Relaxed point defects in SnGeO4 (Cmmm)

Each is one defect in a periodic cell, named by the atoms that it adds and removes. Nearby atoms may have rearranged, and its site needn't be the most stable one. Unless it was free, the lattice is the bulk crystal's, which may come from another functional.

One interstitial Fe atom (FeGe13O52Sn13, charge +2, atomic moments summing to 3.9 μB), loosely relaxed in r2SCAN:
79
Lattice="-6.4284 6.5445 3.0432 3.2142 3.2723 9.1296 3.2142 9.8168 0" pbc="T T T"
O -1.861 3.228 1.537
Ge 0.002 3.277 1.513
O 1.313 6.524 1.52
O -1.353 6.589 1.523
Ge 0 9.817 1.53
O 1.873 9.853 1.522
O -0.052 4.492 3.041
Sn -0.02 6.547 3.041
O -3.26 7.755 3.04
O 0.053 8.604 3.043
Sn -3.257 9.829 3.032
O -3.246 14.292 3.048
O 0.026 2.096 3.07
O -3.168 5.342 3.078
Sn -6.384 6.533 3.071
O 3.196 7.753 3.068
Sn 3.177 9.847 3.057
O -0.014 11.002 3.066
O -3.182 11.886 3.056
Sn 0.034 13.075 3.063
Ge 0.07 3.355 4.53
O -1.912 9.74 4.537
Ge -0.077 9.743 4.53
O -1.374 13.147 4.52
O 1.903 3.353 4.559
O 1.319 6.493 4.559
Ge 3.171 6.487 4.564
Ge -3.208 6.606 4.563
O -1.336 6.608 4.572
O -4.567 9.87 4.576
Ge -3.261 13.104 4.555
O -1.867 16.337 4.607
O 1.873 9.901 4.652
O 1.344 13.004 4.654
O -0.013 4.479 6.097
Sn 0 6.545 6.095
O 3.137 7.662 6.094
O -3.227 7.78 6.1
O 0.014 8.61 6.093
Sn 3.428 9.609 6.092
Sn -3.207 9.832 6.082
O -0.235 11.012 6.088
Fe 1.608 11.453 6.095
O -3.177 11.896 6.074
O 3.451 11.894 6.102
Sn -0.212 13.296 6.098
O 0.078 15.245 6.097
O 1.872 9.902 7.536
O 1.342 13.005 7.538
O 1.336 6.482 7.617
Ge 3.208 6.484 7.628
O -1.318 6.596 7.63
O -1.902 9.736 7.63
O -1.835 16.319 7.558
Ge 0.045 16.419 7.627
O 1.913 3.349 7.653
Ge -0.069 9.734 7.66
O 4.59 9.759 7.67
O -1.378 13.132 7.676
Ge 3.293 13.163 7.66
Sn 0.021 6.543 9.149
O 3.168 7.748 9.112
O 0.053 8.597 9.149
Sn 3.181 9.83 9.129
O -0.025 10.993 9.12
O -3.201 11.854 9.134
O 3.23 11.904 9.124
Sn 0.038 13.058 9.134
O 3.162 14.302 9.147
O 0.019 15.153 9.122
O 3.261 5.334 9.15
Sn -3.22 9.803 9.151
O -0.036 17.555 9.161
O -1.347 13.114 10.627
O -1.86 9.763 10.657
Ge -0.001 9.814 10.676
O 1.343 13.052 10.668
Ge 0.048 16.346 10.679
O 1.903 16.382 10.671

One interstitial Fe atom (FeGe13O52Sn13, charge +4, atomic moments summing to 3.9 μB), loosely relaxed in r2SCAN:
79
Lattice="-6.4284 6.5445 3.0432 3.2142 3.2723 9.1296 3.2142 9.8168 0" pbc="T T T"
Ge -0.009 3.278 1.494
O 1.304 6.523 1.522
O -1.35 6.608 1.511
Ge 0 9.817 1.53
O 1.869 9.86 1.521
O -1.863 3.209 1.55
O -0.092 4.498 3.034
Sn -0.032 6.548 3.035
O -3.251 7.766 3.041
O 0.09 8.601 3.042
Sn -3.264 9.84 3.035
Sn 3.18 9.866 3.048
O 0.011 2.108 3.076
O -3.134 5.333 3.103
O 3.201 7.76 3.088
O 0.001 10.994 3.079
O -3.18 11.888 3.054
Sn 0.027 13.067 3.064
O -3.248 14.29 3.051
Sn -3.163 16.338 3.071
Ge 0.075 3.387 4.49
Ge -0.092 9.717 4.497
Ge -3.282 13.104 4.548
O -1.387 13.133 4.507
O 1.89 3.306 4.587
O 1.3 6.461 4.556
Ge 3.143 6.455 4.563
Ge -3.202 6.637 4.558
O -1.327 6.644 4.578
O -1.906 9.787 4.555
O -4.584 9.885 4.571
O -1.859 16.33 4.61
O 1.886 10.002 4.736
O 1.337 12.902 4.743
O -0.025 4.429 6.097
Sn 0 6.545 6.093
O 3.074 7.622 6.092
O -3.222 7.798 6.099
O 0.026 8.661 6.094
Sn 3.54 9.502 6.082
Sn -3.237 9.834 6.077
O -0.122 11.109 6.084
Fe 1.607 11.454 6.095
O 3.337 11.797 6.105
O -3.178 11.895 6.073
Sn -0.326 13.403 6.11
O 0.14 15.284 6.099
O 1.879 10.005 7.446
O 1.33 12.904 7.454
O -1.814 16.33 7.527
O 1.326 6.446 7.612
Ge 3.202 6.452 7.631
O -1.298 6.629 7.634
O -1.889 9.783 7.604
O 5.122 13.118 7.635
Ge 0.073 16.451 7.628
Ge -0.073 9.705 7.7
O 4.603 9.772 7.684
O -1.399 13.12 7.707
Ge 3.309 13.189 7.692
O 3.252 5.323 9.148
O 3.135 7.756 9.087
Sn 3.188 9.838 9.127
O -0.01 10.981 9.114
O -3.206 11.835 9.134
O 3.215 11.912 9.111
Sn 0.035 13.04 9.14
O 3.126 14.305 9.147
O 0.014 15.146 9.102
Sn 0.032 6.542 9.157
O 0.093 8.592 9.156
Sn -3.19 9.799 9.156
O -0.035 17.555 9.162
O -1.355 13.12 10.624
O -1.843 9.749 10.663
Ge 0.01 9.811 10.696
O 1.345 13.046 10.669
Ge 0.069 16.346 10.686
O 1.911 16.383 10.669

One interstitial Fe atom (FeGe13O52Sn13, atomic moments summing to 3.9 μB), loosely relaxed in r2SCAN:
79
Lattice="-6.4284 6.5445 3.0432 3.2142 3.2723 9.1296 3.2142 9.8168 0" pbc="T T T"
O -1.856 3.229 1.536
Ge 0.005 3.277 1.512
O 1.316 6.521 1.516
O -1.357 6.588 1.525
Ge 0.001 9.817 1.53
O 1.874 9.85 1.523
O -0.047 4.498 3.029
Sn -0.018 6.547 3.036
O -3.263 7.761 3.038
O 0.049 8.597 3.036
Sn -3.261 9.83 3.029
O -3.247 14.296 3.045
O 0.024 2.089 3.06
O -3.17 5.34 3.075
Sn -6.38 6.531 3.073
O 3.191 7.754 3.066
Sn 3.179 9.841 3.06
O -0.011 11.007 3.061
O -3.18 11.882 3.059
Sn 0.034 13.077 3.063
Ge 0.068 3.355 4.524
O -1.912 9.738 4.529
Ge -0.074 9.74 4.529
O -1.385 13.151 4.517
O 1.903 3.354 4.555
O -5.075 6.52 4.605
O 1.319 6.496 4.554
Ge 3.169 6.488 4.566
Ge -3.207 6.605 4.561
O -1.339 6.609 4.568
O -4.567 9.87 4.578
O 1.352 13.026 4.647
Ge -3.261 13.105 4.556
O 1.867 9.88 4.653
O -0.006 4.49 6.09
Sn 0 6.545 6.095
O 3.137 7.658 6.098
O -3.221 7.788 6.096
O 0.007 8.599 6.099
Sn 3.439 9.604 6.09
Sn -3.199 9.834 6.081
O -0.236 11.01 6.087
Fe 1.608 11.453 6.095
O -3.177 11.89 6.076
O 3.451 11.896 6.103
Sn -0.223 13.301 6.1
O 0.079 15.249 6.093
O 1.863 9.88 7.544
O 1.349 13.025 7.537
O 1.339 6.481 7.622
Ge 3.206 6.484 7.629
O -1.318 6.594 7.635
O -1.902 9.735 7.635
O -1.823 16.315 7.551
Ge 0.047 16.418 7.626
O 1.913 3.352 7.661
Ge -0.066 9.734 7.666
O 4.6 9.754 7.674
O -1.389 13.135 7.682
Ge 3.289 13.166 7.66
O 3.171 7.749 9.115
Sn 3.181 9.829 9.128
O -0.023 11 9.13
O -3.207 11.846 9.138
O 3.227 11.899 9.128
Sn 0.036 13.064 9.132
O 0.025 15.152 9.124
O 3.264 5.329 9.152
Sn 0.019 6.543 9.153
O 0.048 8.592 9.162
Sn -3.228 9.8 9.153
O 3.166 14.309 9.154
O -0.036 17.561 9.159
O -1.354 13.114 10.629
O -1.86 9.764 10.655
Ge -0.004 9.813 10.677
O 1.342 13.056 10.667
Ge 0.048 16.344 10.678
O 1.899 16.385 10.674

One interstitial Fe atom (FeGe13O52Sn13, charge +1, atomic moments summing to 3 μB), loosely relaxed in r2SCAN:
79
Lattice="-6.4284 6.5445 3.0432 3.2142 3.2723 9.1296 3.2142 9.8168 0" pbc="T T T"
O -1.861 3.241 1.539
Ge 0.002 3.276 1.512
O 1.313 6.53 1.516
O -1.351 6.576 1.522
Ge 0.001 9.817 1.53
O 1.877 9.843 1.527
O -0.034 4.499 3.03
Sn -0.02 6.548 3.042
O -3.249 7.76 3.039
O 0.038 8.598 3.036
Sn -3.254 9.829 3.033
O -3.24 14.294 3.046
O 0.02 2.093 3.064
O -3.178 5.34 3.078
Sn -6.388 6.532 3.067
O 3.201 7.755 3.065
Sn 3.181 9.844 3.064
O -0.01 11.006 3.064
O -3.187 11.884 3.058
Sn 0.035 13.077 3.065
Ge 0.066 3.363 4.525
Ge -0.07 9.737 4.529
O -1.908 9.752 4.538
O -1.377 13.136 4.527
O 1.903 3.34 4.563
O -5.081 6.531 4.604
O 1.32 6.505 4.557
Ge 3.17 6.487 4.562
Ge -3.208 6.608 4.56
O -1.339 6.597 4.571
O -4.567 9.86 4.572
Ge -3.26 13.105 4.557
O 1.872 9.88 4.652
O 1.349 13.026 4.651
O -0.004 4.49 6.093
Sn 0 6.544 6.095
O 3.155 7.654 6.095
O -3.221 7.786 6.099
O 0.005 8.599 6.097
Sn 3.421 9.595 6.092
Sn -3.211 9.831 6.077
O -0.221 11.001 6.089
Fe 1.607 11.454 6.094
O -3.186 11.89 6.074
O 3.435 11.904 6.101
Sn -0.206 13.311 6.098
O 0.06 15.252 6.095
O 1.867 9.881 7.539
O 1.343 13.026 7.539
O 1.339 6.493 7.619
Ge 3.208 6.482 7.63
O -1.319 6.584 7.634
O -1.901 9.75 7.628
O -1.832 16.33 7.566
Ge 0.045 16.42 7.63
O 1.908 3.336 7.651
Ge -0.064 9.726 7.665
O 4.593 9.769 7.664
O -1.381 13.12 7.668
Ge 3.285 13.169 7.661
Sn 0.021 6.542 9.149
O 3.178 7.749 9.112
Sn 3.18 9.829 9.125
O -0.019 10.996 9.126
O -3.207 11.848 9.134
O 3.226 11.9 9.126
Sn 0.033 13.061 9.129
O 0.013 15.151 9.125
O 3.25 5.329 9.151
O 0.036 8.591 9.16
Sn -3.216 9.803 9.158
O 3.178 14.308 9.154
O -0.027 17.561 9.16
O -1.348 13.103 10.629
O -1.86 9.774 10.661
Ge -0.001 9.813 10.678
O 1.34 13.062 10.663
Ge 0.047 16.345 10.677
O 1.902 16.375 10.674

One interstitial Fe atom (FeGe13O52Sn13, charge +3, atomic moments summing to 4.8 μB), loosely relaxed in r2SCAN:
79
Lattice="-6.4284 6.5445 3.0432 3.2142 3.2723 9.1296 3.2142 9.8168 0" pbc="T T T"
O -1.86 3.219 1.544
Ge -0.002 3.281 1.509
O 1.303 6.525 1.52
O -1.353 6.598 1.516
Ge 0.001 9.817 1.53
O 1.87 9.855 1.521
O -0.077 4.493 3.047
Sn -0.03 6.549 3.039
O -3.258 7.758 3.037
O 0.074 8.608 3.05
Sn -3.266 9.832 3.029
O -3.25 14.293 3.046
O 0.014 2.102 3.078
O -3.15 5.338 3.089
Sn -6.375 6.529 3.073
O 3.198 7.758 3.079
Sn 3.171 9.857 3.055
O -0.003 11.001 3.076
O -3.178 11.885 3.057
Sn 0.038 13.074 3.066
Ge 0.079 3.362 4.519
Ge -0.093 9.741 4.521
O -1.917 9.757 4.539
Ge -3.28 13.106 4.548
O -1.393 13.153 4.498
O 1.902 3.338 4.568
O 1.306 6.479 4.558
Ge 3.149 6.47 4.568
Ge -3.205 6.623 4.559
O -1.332 6.625 4.576
O -4.576 9.878 4.576
O -1.863 16.336 4.613
O 1.894 9.967 4.712
O 1.326 12.941 4.716
O -0.018 4.449 6.099
Sn 0 6.545 6.095
O 3.101 7.644 6.097
O -3.221 7.791 6.096
O 0.019 8.64 6.091
Sn 3.525 9.549 6.086
Sn -3.216 9.837 6.08
O -0.215 11.07 6.085
Fe 1.607 11.453 6.095
O 3.43 11.836 6.105
O -3.177 11.901 6.073
Sn -0.31 13.356 6.103
O 0.114 15.262 6.094
O 1.89 9.966 7.474
O 1.321 12.939 7.479
O -1.812 16.315 7.527
O 1.331 6.463 7.613
Ge 3.204 6.466 7.631
O -1.305 6.61 7.632
O -1.901 9.752 7.622
Ge 0.067 16.437 7.622
O 1.918 3.332 7.651
Ge -0.077 9.727 7.671
O 4.608 9.753 7.692
O -1.401 13.136 7.707
Ge 3.309 13.165 7.669
O 3.151 7.752 9.1
O 0.078 8.597 9.144
Sn 3.178 9.831 9.126
O -0.012 10.988 9.111
O -3.207 11.843 9.136
O 3.219 11.905 9.114
Sn 0.043 13.049 9.137
O 3.141 14.298 9.141
O 0.017 15.148 9.111
O 3.259 5.331 9.153
Sn 0.031 6.541 9.151
Sn -3.21 9.797 9.153
O -0.036 17.55 9.161
O -1.352 13.115 10.621
O -1.851 9.755 10.658
Ge 0.004 9.809 10.681
O 1.346 13.05 10.669
Ge 0.068 16.344 10.685
O 1.913 16.381 10.67
